Relaxed crystal structures

VPdGe (Pnma), relaxed in r2SCAN:
{"group": "Pnma", "cell": {"a": 6.182, "b": 3.939, "c": 7.473}, "sites": [["V", "4c", 0.033, 0.25, 0.6853], ["Pd", "4c", 0.1502, 0.25, 0.0618], ["Ge", "4c", 0.7459, 0.25, 0.1223]]}

CoPd5Ge3 (Amm2), relaxed in r2SCAN:
{"group": "Amm2", "cell": {"a": 3.524, "b": 11.497, "c": 6.51}, "sites": [["Co", "2a", 0, 0, 0.262], ["Pd", "4d", 0, 0.1326, 0.8705], ["Pd", "2b", 0.5, 0, 0.5939], ["Pd", "4e", 0.5, 0.3114, 0.7166], ["Ge", "4d", 0, 0.3368, 0.9973], ["Ge", "2b", 0.5, 0, 0.0107]]}

CoPd5Ge3 (Amm2), relaxed in r2SCAN:
{"group": "Amm2", "cell": {"a": 3.291, "b": 11.822, "c": 6.86}, "sites": [["Co", "2b", 0.5, 0, 0.62], ["Pd", "2a", 0, 0, 0.3122], ["Pd", "4d", 0, 0.1286, 0.8635], ["Pd", "4e", 0.5, 0.3073, 0.7043], ["Ge", "4d", 0, 0.3243, 0.0096], ["Ge", "2b", 0.5, 0, 1.0264]]}

CoPd5Ge3 (Amm2), no spin, relaxed in r2SCAN:
{"group": "Amm2", "cell": {"a": 3.639, "b": 10.499, "c": 6.986}, "sites": [["Co", "2b", 0.5, 0, 0.62], ["Pd", "2a", 0, 0, 0.246], ["Pd", "4d", 0, 0.139, 0.8681], ["Pd", "4e", 0.5, 0.2853, 0.6601], ["Ge", "4d", 0, 0.3542, 0.0135], ["Ge", "2b", 0.5, 0, 0.9848]]}

CoPd3Ge2 (P-62m), relaxed in r2SCAN:
{"group": "P-62m", "cell": {"a": 6.452, "c": 7.202}, "sites": [["Co", "3f", 0.2507, 0, 0], ["Pd", "3g", 0.2607, 0, 0.5], ["Pd", "6i", 0.5987, 0, 0.2344], ["Ge", "2c", "1/3", "2/3", 0], ["Ge", "2d", "1/3", "2/3", 0.5], ["Ge", "2e", 0, 0, 0.2417]]}

CoPd5Ge3 (P-62m), relaxed in r2SCAN:
{"group": "P-62m", "cell": {"a": 6.53, "c": 10.713}, "sites": [["Co", "3f", 0.2536, 0, 0], ["Pd", "6i", 0.2627, 0, 0.3281], ["Pd", "6i", 0.6007, 0, 0.1541], ["Pd", "3g", 0.6033, 0, 0.5], ["Ge", "2c", "1/3", "2/3", 0], ["Ge", "4h", "1/3", "2/3", 0.3335], ["Ge", "2e", 0, 0, 0.1589], ["Ge", "1b", 0, 0, 0.5]]}

CoPd5Ge3 (R3m), relaxed in r2SCAN:
{"group": "R3m", "cell": {"a": 11.268, "c": 10.786}, "sites": [["Co", "9b", 0.0811, 0.9189, 0], ["Pd", "9b", 0.0898, 0.9102, 0.3324], ["Pd", "9b", 0.0879, 0.9121, 0.6613], ["Pd", "9b", 0.1974, 0.8026, 0.159], ["Pd", "9b", 0.2039, 0.7961, 0.501], ["Pd", "9b", 0.2006, 0.7994, 0.8321], ["Ge", "18c", 0.3239, -0.0015, -0.0029], ["Ge", "3a", 0, 0, 0.1652], ["Ge", "3a", 0, 0, 0.4953], ["Ge", "3a", 0, 0, 0.8333]]}

CoPdGe2 (P21/m), relaxed in r2SCAN:
{"group": "P2_1/m", "cell": {"a": 5.504, "b": 3.444, "c": 6.123, "beta": 89.4}, "sites": [["Co", "2e", 0.0041, 0.25, 0.1973], ["Pd", "2e", 0.5019, 0.25, 0.3001], ["Ge", "2e", 0.167, 0.25, 0.58], ["Ge", "2e", 0.7187, 0.25, 0.9229]]}

FePdGe2 (P21/m), relaxed in r2SCAN:
{"group": "P2_1/m", "cell": {"a": 5.65, "b": 3.395, "c": 6.202, "beta": 89.49}, "sites": [["Fe", "2e", 0.0052, 0.25, 0.192], ["Pd", "2e", 0.5037, 0.25, 0.2998], ["Ge", "2e", 0.1716, 0.25, 0.5727], ["Ge", "2e", 0.7099, 0.25, 0.9264]]}

VPdGe2 (P21/m), relaxed in r2SCAN:
{"group": "P2_1/m", "cell": {"a": 5.887, "b": 3.305, "c": 6.524, "beta": 89.44}, "sites": [["V", "2e", 0.0012, 0.25, 0.1694], ["Pd", "2e", 0.5, 0.25, 0.3038], ["Ge", "2e", 0.1692, 0.25, 0.5635], ["Ge", "2e", 0.6764, 0.25, 0.9345]]}
